Relaxed point defects in LuTa3O9 (P21/m)

Each is one defect in a periodic cell, named by the atoms that it adds and removes. Nearby atoms may have rearranged, and its site needn't be the most stable one. Unless it was free, the lattice is the bulk crystal's, which may come from another functional.

O in place of one Lu atom (Lu7O73Ta24, charge -1), loosely relaxed in r2SCAN:
104
Lattice="-0.3617 7.4065 8.2106 0.3617 7.4065 -8.2106 -10.3833 7.4065 0.0001" pbc="T T T"
O -8.372 14.37 -7.224
O -0.53 7.87 -6.571
O -5.608 10.573 -6.413
Ta -2.148 11.17 -5.818
Ta -7.357 11.159 -5.733
Ta -7.457 14.736 -5.663
Ta -2.107 7.41 -5.65
O -2.771 9.293 -5.624
O -6.597 12.93 -5.386
Lu -4.814 9.201 -4.663
O -3.728 7.088 -4.364
O -8.834 11.425 -4.398
O -3.551 11.457 -4.336
O -8.754 14.272 -4.312
O -10.076 17.682 -4.11
O -0.966 10.948 -3.934
O -1.228 7.608 -3.812
O -6.312 10.74 -3.848
O -6.292 15.076 -3.816
Lu -0.029 5.576 -3.568
Lu -5.206 12.973 -3.621
O -8.548 9.254 -2.892
O -3.33 9.275 -2.879
O -8.295 16.644 -2.743
O -2.068 12.96 -2.576
O -2.092 5.522 -2.533
Ta -2.667 7.444 -2.49
Ta -7.797 11.057 -2.514
O -7.146 12.904 -2.529
Ta -7.811 14.848 -2.471
Ta -2.732 11.082 -2.449
O -4.41 6.886 -1.792
O -9.537 11.625 -1.85
O -4.385 11.605 -1.76
O -9.559 14.324 -1.794
O -4.361 14.269 -1.764
O -9.54 19.018 -1.768
O -1.65 3.222 -1.052
O -6.878 7.839 -0.953
O -1.697 7.845 -0.962
O -6.864 10.624 -0.97
O -1.65 10.665 -1.019
O -6.835 15.148 -0.919
O -6.877 18.075 -0.858
O -9.78 9.251 -0.28
O -4.633 9.232 -0.2
O -4.613 16.629 -0.186
O -9.809 16.665 -0.21
Ta -10.374 11.092 -0.068
Ta -10.38 7.428 0.007
Ta -5.232 7.359 0.038
Ta -0.02 7.416 -0.04
Ta -5.223 11.049 0.024
Ta 0.001 11.109 -0.002
Ta -5.157 14.748 0.043
Ta -5.162 18.465 -0.001
O -0.53 5.554 0.103
O -0.54 12.953 0.124
O -5.752 5.522 0.187
O -5.744 12.908 0.228
O -3.514 4.185 0.918
O -3.519 6.959 0.946
O -3.522 11.516 0.93
O -8.726 11.49 0.978
O -8.744 14.357 0.955
O -8.72 18.949 0.98
O -3.547 14.367 1.075
O -0.908 3.261 1.577
O -6.014 7.855 1.79
O -0.827 7.92 1.77
O -6.016 10.588 1.792
O -0.838 10.603 1.765
O -6.033 15.271 1.796
Ta -2.559 7.362 2.461
Ta -7.746 11.055 2.471
Ta -2.572 11.182 2.474
Ta -7.779 14.73 2.467
O -8.328 16.65 2.542
O -8.19 9.224 2.638
O -3.174 9.259 2.558
O -1.827 5.579 2.833
O -1.819 12.947 2.839
O -7.139 12.909 2.888
Lu -10.361 16.682 3.545
Lu -5.218 9.208 3.558
O -4.031 7.066 3.818
O -4.055 11.456 3.809
O -9.256 14.487 3.814
O -9.428 11.403 3.886
O -1.541 10.756 4.348
O -1.529 7.759 4.372
O -6.755 10.813 4.379
O -6.73 15.132 4.365
Lu -5.599 12.965 4.628
Lu -0.423 5.719 4.701
O -3.79 9.246 5.328
O -7.626 12.962 5.635
Ta -3.038 7.483 5.714
Ta -3.02 11.049 5.686
Ta -8.184 14.882 5.723
Ta -8.169 11.025 5.823
O -4.77 11.569 6.407
O -9.922 14.32 6.393
O -2.026 7.841 7.196

O in place of one Lu atom (Lu7O73Ta24, charge -3), loosely relaxed in r2SCAN:
104
Lattice="-0.3617 7.4065 8.2106 0.3617 7.4065 -8.2106 -10.3833 7.4065 0.0001" pbc="T T T"
O -8.41 14.402 -7.182
O -0.702 7.847 -6.882
O -5.66 10.593 -6.433
O -2.89 9.294 -5.662
Ta -2.149 11.121 -5.676
Ta -7.381 11.189 -5.737
Ta -2.03 7.465 -5.576
Ta -7.515 14.767 -5.606
O -6.626 12.956 -5.365
Lu -4.829 9.263 -4.656
O -0.631 8.489 -4.56
O -8.854 11.416 -4.392
O -3.731 11.455 -4.358
O -3.656 7.094 -4.294
O -8.776 14.254 -4.279
O -6.354 10.748 -3.842
O -1.239 10.974 -3.84
O -6.309 15.102 -3.792
O -1.104 7.483 -3.602
Lu -5.213 12.963 -3.57
Lu 0.02 5.483 -3.506
O -8.548 9.245 -2.892
O -3.32 9.253 -2.86
O -8.359 16.643 -2.775
O -2.09 5.565 -2.529
Ta -7.798 11.032 -2.482
Ta -2.647 11.093 -2.508
O -7.18 12.908 -2.511
O -2.078 13.011 -2.539
Ta -2.809 7.439 -2.361
Ta -7.789 14.867 -2.428
O -9.539 11.603 -1.818
O -4.392 11.612 -1.785
O -9.534 14.305 -1.754
O -4.343 14.327 -1.759
O -9.558 18.984 -1.811
O -4.485 6.879 -1.747
O -1.65 3.257 -1.034
O -1.68 10.67 -0.979
O -1.724 7.835 -0.91
O -6.924 7.864 -0.949
O -6.865 10.638 -0.944
O -6.818 15.189 -0.902
O -6.846 18.144 -0.949
O -9.73 9.268 -0.283
O -4.652 9.24 -0.196
O -9.807 16.656 -0.226
O -4.61 16.678 -0.207
Ta -5.158 3.702 0.022
Ta -0.01 7.41 -0.034
Ta -10.38 11.079 -0.004
Ta -5.202 11.1 0.029
Ta -0.01 11.106 -0.042
O -0.527 5.55 0.122
Ta -5.32 7.413 0.112
O -0.508 12.947 0.065
Ta -5.078 14.794 0.068
O -5.783 5.558 0.212
O -5.715 12.955 0.196
O -3.563 6.993 0.944
O -3.492 11.555 0.94
O -3.559 4.181 1.036
O -8.734 11.529 0.99
O -8.737 14.364 0.968
O -8.729 18.956 0.963
O -3.539 14.421 1.127
O -0.922 3.236 1.621
O -6.041 7.877 1.835
O -0.825 7.928 1.757
O -5.993 10.648 1.79
O -0.816 10.615 1.767
O -6.009 15.343 1.792
Ta -2.561 7.366 2.449
O -3.158 9.292 2.547
Ta -7.81 11.144 2.543
Ta -2.537 11.211 2.475
Ta -7.736 14.743 2.46
O -8.324 16.665 2.538
O -8.151 9.258 2.641
O -1.833 5.59 2.801
O -6.973 12.97 2.82
O -1.761 12.987 2.851
Lu -5.232 9.263 3.525
Lu -10.347 16.657 3.541
O -4.041 7.078 3.797
O -4.01 11.5 3.81
O -9.217 14.486 3.79
O -9.122 11.624 3.877
O -1.529 7.768 4.303
O -6.657 10.815 4.385
O -1.516 10.775 4.364
O -6.704 15.155 4.36
Lu -0.399 5.542 4.605
Lu -5.585 12.956 4.602
O -3.791 9.288 5.298
Ta -3.021 7.493 5.652
Ta -8.192 11.023 5.712
Ta -3.022 11.059 5.696
O -7.54 12.986 5.669
Ta -8.172 14.842 5.69
O -9.914 14.265 6.308
O -4.729 11.622 6.435
O -1.937 7.939 7.037
Ta -10.712 14.834 8.112

O in place of one Lu atom (Lu7O73Ta24, charge -5), loosely relaxed in r2SCAN:
104
Lattice="-0.3617 7.4065 8.2106 0.3617 7.4065 -8.2106 -10.3833 7.4065 0.0001" pbc="T T T"
O -8.333 14.378 -7.237
O -0.546 7.591 -6.716
O -5.685 10.584 -6.428
O -3.236 9.252 -5.898
Ta -7.387 11.186 -5.745
Ta -7.468 14.766 -5.639
Ta -2.042 7.654 -5.53
Ta -2.044 10.856 -5.527
O -6.607 12.944 -5.372
O -1.094 9.255 -5.082
Lu -4.871 9.251 -4.603
O -8.863 11.422 -4.407
O -3.683 7.112 -4.309
O -3.686 11.393 -4.307
O -8.775 14.273 -4.337
O -6.362 10.76 -3.845
O -6.293 15.099 -3.829
O -1.2 7.425 -3.657
O -1.198 11.078 -3.654
Lu -0.049 5.54 -3.56
Lu -5.186 12.952 -3.573
O -8.549 9.252 -2.89
O -3.316 9.252 -2.842
O -8.328 16.659 -2.802
Ta -7.812 11.061 -2.509
O -7.168 12.917 -2.541
O -2.115 5.479 -2.442
Ta -2.677 7.419 -2.434
Ta -2.675 11.081 -2.431
O -2.118 13.025 -2.441
Ta -7.783 14.882 -2.449
O -9.542 11.643 -1.88
O -4.429 6.875 -1.769
O -4.429 11.629 -1.768
O -4.36 14.32 -1.753
O -9.53 14.351 -1.794
O -9.529 18.968 -1.793
O -1.602 3.182 -1.065
O -6.885 7.86 -0.964
O -6.888 10.647 -0.962
O -1.699 7.868 -0.913
O -1.7 10.638 -0.909
O -6.829 15.164 -0.923
O -6.829 18.155 -0.921
O -9.733 9.254 -0.269
O -4.648 16.66 -0.258
O -4.653 9.254 -0.205
O -9.764 16.661 -0.23
Ta -10.332 11.105 -0.062
O -0.497 5.589 -0.006
Ta -0.007 7.422 -0.04
Ta -0.007 11.089 -0.038
O -0.497 12.917 -0.006
Ta -5.053 3.707 0.102
Ta -5.235 7.398 0.055
Ta -5.239 11.109 0.057
Ta -5.052 14.799 0.101
O -5.737 5.552 0.212
O -5.736 12.954 0.214
O -3.52 6.972 0.95
O -8.699 11.533 0.976
O -3.523 11.531 0.953
O -8.737 14.347 0.967
O -8.739 18.973 0.971
O -3.521 4.081 1.111
O -3.516 14.427 1.105
O -0.914 3.51 1.488
O -6.002 7.866 1.798
O -0.809 7.893 1.776
O -6.004 10.637 1.798
O -0.809 10.611 1.776
O -6.045 15.326 1.783
Ta -2.537 7.277 2.487
Ta -2.536 11.23 2.488
Ta -7.749 14.725 2.462
O -8.337 16.658 2.544
O -8.155 9.251 2.611
O -3.129 9.25 2.57
Ta -7.83 11.143 2.572
O -6.971 12.966 2.838
O -1.851 5.526 2.866
O -1.852 12.978 2.863
Lu -5.192 9.252 3.507
Lu -10.366 16.659 3.537
O -4.03 7.051 3.826
O -4.029 11.454 3.827
O -9.224 14.489 3.803
O -9.138 11.637 3.875
O -1.519 7.745 4.358
O -6.655 10.812 4.383
O -1.521 10.759 4.357
O -6.722 15.149 4.365
Lu -5.55 12.959 4.636
Lu -0.41 5.557 4.652
O -3.807 9.252 5.314
Ta -3.016 7.482 5.716
Ta -3.019 11.021 5.715
O -7.53 12.993 5.67
Ta -8.17 14.851 5.7
Ta -8.145 11.029 5.762
O -9.902 14.269 6.331
O -4.722 11.593 6.459
O -1.963 7.917 7.148
Ta -10.691 14.811 8.15

O in place of one Lu atom (Lu7O73Ta24, charge -2, atomic moments summing to 0.9 μB), loosely relaxed in r2SCAN:
104
Lattice="-0.3617 7.4065 8.2106 0.3617 7.4065 -8.2106 -10.3833 7.4065 0.0001" pbc="T T T"
O -8.361 14.379 -7.24
O -0.518 7.862 -6.577
O -5.627 10.597 -6.437
Ta -2.168 11.147 -5.806
Ta -2.108 7.383 -5.68
Ta -7.368 11.174 -5.741
Ta -7.459 14.772 -5.677
O -2.768 9.272 -5.625
O -6.613 12.947 -5.39
Lu -4.808 9.235 -4.662
O -3.715 7.077 -4.376
O -8.847 11.431 -4.404
O -3.614 11.444 -4.343
O -8.763 14.297 -4.331
O -6.33 10.757 -3.853
O -1.238 7.553 -3.839
O -1.127 10.837 -3.822
O -6.299 15.101 -3.828
Lu -0.024 5.555 -3.572
O -0.332 9.728 -3.624
Lu -5.219 12.966 -3.618
O -8.544 9.258 -2.89
O -3.336 9.264 -2.874
O -8.345 16.66 -2.796
O -2.05 12.936 -2.587
O -2.082 5.506 -2.539
Ta -2.666 7.433 -2.496
Ta -7.811 11.059 -2.504
O -7.176 12.92 -2.543
Ta -7.816 14.87 -2.492
Ta -2.778 11.084 -2.406
O -4.395 6.892 -1.79
O -9.548 11.621 -1.835
O -4.441 11.626 -1.765
O -9.554 14.321 -1.801
O -4.348 14.288 -1.779
O -9.565 19.012 -1.804
O -1.646 3.22 -1.028
O -1.678 7.836 -0.98
O -6.864 7.867 -0.952
O -6.884 10.642 -0.959
O -1.687 10.675 -0.975
O -6.831 15.183 -0.951
O -6.874 18.113 -0.94
O -9.781 9.256 -0.264
O -4.633 9.261 -0.195
O -9.81 16.662 -0.223
O -4.609 16.658 -0.209
Ta -10.368 7.424 -0.013
Ta -5.209 7.413 0.033
Ta -0.005 7.411 -0.04
Ta -10.371 11.094 -0.028
Ta -0.002 11.105 -0.024
Ta -5.146 14.803 0.018
O -0.538 5.556 0.115
Ta -5.281 11.088 0.097
O -0.53 12.951 0.122
O -5.733 5.549 0.179
O -5.744 12.949 0.204
O -3.529 4.157 0.941
O -3.503 6.957 0.948
O -3.53 11.524 0.943
O -8.732 11.53 0.98
O -8.727 14.366 0.958
O -3.538 14.37 1.038
O -8.724 18.951 0.962
O -0.889 3.251 1.63
O -5.996 7.863 1.786
O -0.814 7.896 1.766
O -6.016 10.627 1.817
O -0.822 10.589 1.754
O -6.01 15.328 1.771
Ta -2.541 7.333 2.469
O -3.149 9.234 2.549
Ta -2.557 11.158 2.46
Ta -7.735 14.731 2.463
O -8.315 16.661 2.537
O -8.166 9.253 2.612
Ta -7.85 11.141 2.555
O -1.805 12.927 2.819
O -6.99 12.96 2.831
O -1.808 5.532 2.87
Lu -5.217 9.241 3.527
Lu -10.34 16.663 3.542
O -4.014 7.038 3.811
O -4.023 11.438 3.807
O -9.214 14.494 3.809
O -9.153 11.625 3.888
O -1.521 10.745 4.349
O -1.507 7.741 4.355
O -6.683 10.806 4.386
O -6.711 15.165 4.361
Lu -5.567 12.956 4.619
Lu -0.343 5.624 4.661
O -3.761 9.229 5.309
Ta -3.008 7.453 5.691
Ta -8.198 11.047 5.709
Ta -3.003 11.023 5.694
O -7.55 12.993 5.673
Ta -8.155 14.873 5.722
O -4.739 11.576 6.406
O -9.9 14.309 6.38
O -2.009 7.837 7.178
Ta -5.574 11.1 8.178

O in place of one Lu atom (Lu7O73Ta24, charge -4, atomic moments summing to 0.9 μB), loosely relaxed in r2SCAN:
104
Lattice="-0.3617 7.4065 8.2106 0.3617 7.4065 -8.2106 -10.3833 7.4065 0.0001" pbc="T T T"
O -8.348 14.379 -7.231
O -0.565 7.643 -6.728
O -5.676 10.583 -6.42
O -3.117 9.252 -5.777
Ta -7.391 11.187 -5.751
Ta -7.472 14.769 -5.638
Ta -2.037 7.574 -5.545
Ta -2.038 10.932 -5.545
O -6.618 12.946 -5.371
O -0.852 9.253 -5.153
Lu -4.879 9.253 -4.606
O -8.862 11.427 -4.407
O -3.691 7.087 -4.313
O -3.691 11.418 -4.313
O -8.78 14.286 -4.33
O -6.362 10.759 -3.844
O -6.299 15.101 -3.82
O -1.217 7.517 -3.693
O -1.217 10.988 -3.693
Lu -0.041 5.564 -3.561
Lu -5.196 12.961 -3.58
O -8.557 9.252 -2.884
O -3.347 9.252 -2.838
O -8.338 16.659 -2.786
O -2.098 5.502 -2.481
Ta -7.804 11.06 -2.514
O -7.175 12.92 -2.537
O -2.098 13.003 -2.48
Ta -2.706 7.423 -2.434
Ta -2.707 11.081 -2.434
Ta -7.787 14.883 -2.445
O -9.546 11.646 -1.88
O -4.437 6.872 -1.767
O -4.437 11.633 -1.766
O -9.539 14.344 -1.792
O -9.539 18.974 -1.793
O -4.348 14.316 -1.744
O -1.601 3.194 -1.069
O -6.893 7.858 -0.96
O -6.893 10.647 -0.961
O -1.706 7.858 -0.925
O -1.706 10.647 -0.926
O -6.817 15.169 -0.92
O -6.817 18.149 -0.921
O -9.746 9.253 -0.254
O -4.657 9.252 -0.201
O -9.78 16.659 -0.228
O -4.626 16.659 -0.215
Ta -10.322 11.112 -0.084
O -0.509 5.579 0.029
Ta -0.015 7.419 -0.041
Ta -0.015 11.088 -0.041
O -0.509 12.927 0.028
Ta -5.064 3.711 0.098
Ta -5.248 7.402 0.065
Ta -5.248 11.103 0.065
Ta -5.064 14.794 0.098
O -5.74 5.552 0.218
O -5.739 12.953 0.218
O -3.525 6.974 0.952
O -8.71 11.532 0.98
O -3.525 11.53 0.952
O -8.738 14.353 0.959
O -8.739 18.965 0.96
O -3.529 4.092 1.132
O -3.527 14.413 1.131
O -0.929 3.455 1.482
O -6.007 7.868 1.805
O -0.815 7.894 1.772
O -6.008 10.636 1.805
O -0.815 10.611 1.771
O -6.037 15.329 1.791
Ta -2.543 7.292 2.482
Ta -2.542 11.213 2.482
Ta -7.753 14.725 2.459
O -8.335 16.659 2.546
O -8.157 9.252 2.614
O -3.133 9.252 2.568
Ta -7.834 11.142 2.573
O -6.979 12.966 2.839
O -1.843 5.528 2.864
O -1.843 12.977 2.864
Lu -5.199 9.252 3.521
Lu -10.365 16.658 3.54
O -4.03 7.055 3.824
O -4.029 11.449 3.824
O -9.224 14.484 3.803
O -9.142 11.627 3.881
O -1.519 7.74 4.352
O -6.661 10.811 4.39
O -1.519 10.765 4.351
O -6.723 15.152 4.367
Lu -0.405 5.536 4.65
Lu -5.558 12.949 4.63
O -3.791 9.252 5.318
Ta -3.013 7.477 5.707
Ta -3.013 11.028 5.707
O -7.537 12.992 5.674
Ta -8.166 14.852 5.696
Ta -8.148 11.029 5.765
O -9.908 14.266 6.331
O -4.709 11.596 6.466
O -1.963 7.905 7.142
Ta -10.683 14.802 8.126

O in place of one Ta atom (Lu8O73Ta23, charge +1), loosely relaxed in r2SCAN:
104
Lattice="-0.3617 7.4065 8.2106 0.3617 7.4065 -8.2106 -10.3833 7.4065 0.0001" pbc="T T T"
O -8.161 14.278 -7.272
O -5.679 10.59 -6.41
O -0.437 8.037 -6.27
Ta -7.416 14.719 -5.769
Ta -2.054 7.425 -5.745
Ta -7.376 11.187 -5.681
Ta -2.241 11.173 -5.691
O -2.827 9.295 -5.611
O -6.62 12.932 -5.283
Lu -4.821 9.225 -4.613
Lu -9.995 16.639 -4.624
O -3.667 7.11 -4.321
O -8.867 11.425 -4.327
O -3.661 11.505 -4.316
O -8.83 14.456 -4.337
O -1.151 7.758 -3.779
O -6.363 10.742 -3.796
O -1.164 10.8 -3.818
O -6.257 15.133 -3.717
Lu -0.003 5.586 -3.58
Lu -5.217 12.958 -3.517
O -8.542 9.229 -2.788
O -3.361 9.296 -2.817
O -8.537 16.645 -2.829
O -2.039 5.584 -2.566
Ta -2.67 7.468 -2.496
Ta -2.631 11.058 -2.45
O -7.247 12.938 -2.515
O -1.987 13.007 -2.476
Ta -7.75 14.881 -2.479
Ta -7.818 11.05 -2.447
O -4.349 11.635 -1.753
O -9.546 18.957 -1.78
O -4.37 6.917 -1.747
O -9.598 11.54 -1.727
O -9.541 14.277 -1.746
O -4.297 14.331 -1.73
O -0.387 1.708 -1.349
O -1.633 7.871 -0.964
O -1.884 3.466 -0.866
O -6.84 7.876 -0.946
O -6.849 10.675 -0.933
O -1.623 10.714 -0.93
O -6.829 15.225 -0.927
O -6.893 18.07 -0.936
O 0.02 14.167 -0.48
O -4.612 9.264 -0.167
O -9.681 16.63 -0.21
O -4.641 16.684 -0.176
O -0.584 13.097 -0.148
Ta -10.369 14.806 -0.07
Ta -0.17 3.808 -0.007
Ta -5.167 11.091 0.03
Ta -10.271 18.363 -0.03
Ta -5.21 18.504 0.015
Ta -5.189 7.39 0.076
Ta -5.149 14.798 0.086
O -5.759 5.562 0.201
O -0.625 5.565 0.226
O -5.72 12.967 0.224
O -8.811 11.34 0.913
O -3.423 14.45 0.916
O -3.588 4.185 1.029
O -3.487 6.975 0.987
O -3.502 11.571 0.983
O -8.76 14.312 1.002
O -8.761 18.992 1.021
O -0.87 3.208 1.742
O -0.815 10.653 1.723
O -5.956 7.902 1.842
O -0.784 7.951 1.755
O -6.016 10.618 1.797
O -6.023 15.287 1.84
Ta -2.471 7.396 2.467
Ta -7.78 11.134 2.452
Ta -2.529 11.196 2.5
Ta -7.793 14.745 2.505
O -8.305 9.25 2.598
O -3.128 9.271 2.59
O -8.349 16.656 2.595
O -1.787 12.977 2.845
O -1.819 5.57 2.851
O -7.07 12.947 2.865
Lu -5.186 9.26 3.566
Lu -10.353 16.691 3.669
O -9.225 11.426 3.819
O -4.041 11.483 3.832
O -3.963 7.081 3.917
O -9.235 14.469 3.889
O -1.491 7.759 4.358
O -6.712 10.761 4.366
O -1.533 10.806 4.381
O -6.728 15.132 4.437
Lu -0.384 5.489 4.577
Lu -5.573 12.997 4.627
O -3.688 9.276 5.387
Ta -3.016 7.449 5.64
Ta -8.146 11.032 5.712
Ta -3.06 11.112 5.699
O -7.611 12.951 5.675
Ta -8.146 14.859 5.769
O -4.797 11.627 6.401
O -10.033 14.139 6.358
O -1.694 8.244 7.15

O in place of one Ta atom (Lu8O73Ta23, charge +3), loosely relaxed in r2SCAN:
104
Lattice="-0.3617 7.4065 8.2106 0.3617 7.4065 -8.2106 -10.3833 7.4065 0.0001" pbc="T T T"
O -9.784 14.024 -7.374
O -8.394 14.037 -7.408
O -5.661 10.606 -6.41
O -0.575 8.187 -6.203
Ta -2.153 7.443 -5.742
Ta -7.389 11.15 -5.706
Ta -2.272 11.198 -5.714
Ta -7.417 14.779 -5.695
O -2.886 9.327 -5.623
O -6.707 12.961 -5.379
Lu -4.829 9.265 -4.615
Lu -10.055 16.706 -4.594
O -8.89 11.436 -4.379
O -8.89 14.462 -4.424
O -3.683 7.101 -4.326
O -3.693 11.509 -4.329
O -6.401 15.144 -3.909
O -1.174 7.73 -3.755
O -6.382 10.782 -3.822
O -1.198 10.835 -3.817
Lu -0.051 5.56 -3.605
Lu -5.315 12.874 -3.574
O -8.582 9.255 -2.87
O -8.566 16.664 -2.853
O -3.356 9.295 -2.806
O -7.296 12.962 -2.572
O -2.058 5.534 -2.512
Ta -2.666 7.472 -2.501
Ta -7.888 11.068 -2.466
Ta -2.652 11.082 -2.456
O -2.019 13.042 -2.465
Ta -7.817 14.89 -2.488
O -4.405 6.899 -1.778
O -9.617 11.593 -1.76
O -4.391 11.626 -1.775
O -9.569 14.284 -1.799
O -4.41 14.311 -1.805
O -9.584 19.037 -1.798
O -1.626 3.049 -1.023
O -6.872 7.881 -0.951
O -1.663 7.868 -0.956
O -6.885 10.685 -0.974
O -6.853 15.244 -0.991
O -6.889 18.103 -0.984
O -1.645 10.777 -0.923
O -9.593 9.011 -0.432
O -9.714 16.61 -0.259
O -4.654 9.262 -0.163
O -4.677 16.675 -0.202
Ta 0 7.38 -0.1
Ta -0.14 3.793 0.012
Ta -5.204 7.377 -0.007
Ta -5.209 11.095 -0.003
Ta -10.293 18.359 -0.039
Ta -5.212 18.501 -0.005
Ta -5.169 14.79 0.058
O -0.682 5.543 0.157
O -5.789 5.561 0.198
O -5.762 12.968 0.215
O -0.354 13.053 0.173
O -3.538 4.178 0.944
O -8.792 11.396 0.896
O -3.434 14.464 0.861
O -3.517 6.975 0.952
O -3.549 11.561 0.98
O -8.779 14.291 0.966
O -8.728 18.908 0.971
O -0.782 7.943 1.723
O -0.83 10.622 1.719
O -0.883 3.282 1.756
O -6.067 7.899 1.782
O -6.061 10.618 1.784
O -6.047 15.288 1.795
Ta -2.47 7.411 2.384
O -8.377 9.236 2.528
Ta -7.802 11.182 2.457
Ta -2.548 11.213 2.478
Ta -7.804 14.742 2.458
O -3.15 9.254 2.573
O -8.357 16.642 2.557
O -1.823 12.995 2.815
O -1.861 5.602 2.87
O -7.07 12.959 2.86
Lu -5.221 9.339 3.497
Lu -10.373 16.705 3.585
O -4.083 7.025 3.816
O -4.04 11.439 3.839
O -9.259 11.451 3.803
O -9.243 14.479 3.876
O -1.543 7.781 4.372
O -6.75 10.782 4.351
O -1.536 10.795 4.354
O -6.7 15.17 4.392
Lu -0.427 5.553 4.608
Lu -5.556 12.96 4.633
Ta -3.209 7.394 5.431
O -3.747 9.249 5.355
Ta -8.2 11.063 5.701
Ta -3.002 11.054 5.722
O -7.676 13 5.651
Ta -8.093 14.922 5.685
O -4.735 11.602 6.42
O -10.05 14.526 6.509
O -0.344 8.052 7.334

O in place of one Ta atom (Lu8O73Ta23, charge -1), loosely relaxed in r2SCAN:
104
Lattice="-0.3617 7.4065 8.2106 0.3617 7.4065 -8.2106 -10.3833 7.4065 0.0001" pbc="T T T"
O -8.296 14.419 -7.245
O -0.464 7.915 -6.444
O -5.638 10.589 -6.429
O -2.795 9.249 -5.665
Ta -7.377 11.145 -5.708
Ta -2.178 11.165 -5.704
Ta -2.129 7.361 -5.642
Ta -7.441 14.73 -5.546
O -6.651 12.934 -5.357
Lu -4.822 9.254 -4.652
Lu -9.994 16.633 -4.666
O -9.021 14.485 -4.551
O -3.689 7.068 -4.396
O -8.848 11.448 -4.372
O -3.668 11.454 -4.38
O -6.239 15.14 -3.973
O -1.205 7.79 -3.851
O -6.357 10.7 -3.856
O -1.161 10.753 -3.833
Lu 0.073 5.611 -3.52
Lu -5.254 13.056 -3.545
O -8.6 9.26 -2.892
O -3.388 9.263 -2.869
O -8.531 16.6 -2.747
O -2.044 5.576 -2.574
O -2.048 12.96 -2.57
Ta -2.654 11.061 -2.5
Ta -7.769 11.167 -2.476
O -7.151 12.884 -2.524
Ta -2.677 7.47 -2.436
O -7.811 15.401 -2.303
O -4.384 6.891 -1.799
O -9.561 11.601 -1.76
O -4.376 11.615 -1.772
O -9.788 14.295 -1.807
O -4.372 14.331 -1.774
O -9.553 18.985 -1.799
O -7.233 15.568 -1.219
O -1.674 3.273 -0.959
O -6.834 7.856 -1.017
O -1.675 10.689 -0.979
O -1.76 7.882 -0.907
O -6.873 10.613 -0.928
O -6.891 18.135 -0.926
O -4.816 16.604 -0.278
O -9.824 9.265 -0.186
O -4.617 9.256 -0.199
O -9.83 16.664 -0.209
Ta -10.361 14.789 -0.128
Ta -5.174 3.695 0.003
Ta -10.272 7.398 0.006
Ta -10.377 11.131 -0.007
Ta -5.213 11.061 -0.031
Ta -0.007 11.113 0.011
Ta -5.245 7.397 0.071
O -5.816 12.976 0.143
Ta -5.032 14.701 0.065
O -5.76 5.533 0.177
O -0.538 12.96 0.186
O -0.58 5.544 0.254
O -8.674 14.387 0.878
O -3.513 4.093 0.957
O -3.531 6.947 0.964
O -8.721 11.551 1.005
O -3.557 11.569 0.985
O -3.467 14.338 0.973
O -8.72 18.935 0.983
O -6.025 7.917 1.74
O -6.025 15.274 1.73
O -0.817 3.183 1.804
O -0.818 7.92 1.813
O -6.01 10.61 1.79
O -0.832 10.621 1.774
Ta -7.769 14.734 2.444
Ta -2.519 7.354 2.457
Ta -7.733 11.148 2.499
Ta -2.569 11.178 2.488
O -8.343 16.635 2.541
O -8.328 9.266 2.599
O -3.131 9.267 2.554
O -1.818 5.548 2.871
O -7.02 12.948 2.878
O -1.811 12.962 2.876
Lu -10.379 16.665 3.547
Lu -5.162 9.237 3.557
O -3.994 7.091 3.836
O -4.031 11.468 3.835
O -9.217 14.428 3.805
O -9.22 11.38 3.888
O -6.712 15.149 4.338
O -1.49 7.744 4.392
O -6.706 10.748 4.406
O -1.522 10.757 4.374
Lu -5.541 12.985 4.64
Lu -0.374 5.549 4.65
O -3.716 9.271 5.356
Ta -2.96 7.486 5.713
Ta -2.97 11.069 5.712
Ta -8.131 11.179 5.747
O -7.563 12.991 5.65
Ta -8.196 14.971 5.675
O -4.719 11.599 6.433
O -9.888 14.287 6.415
O -1.993 7.825 7.231
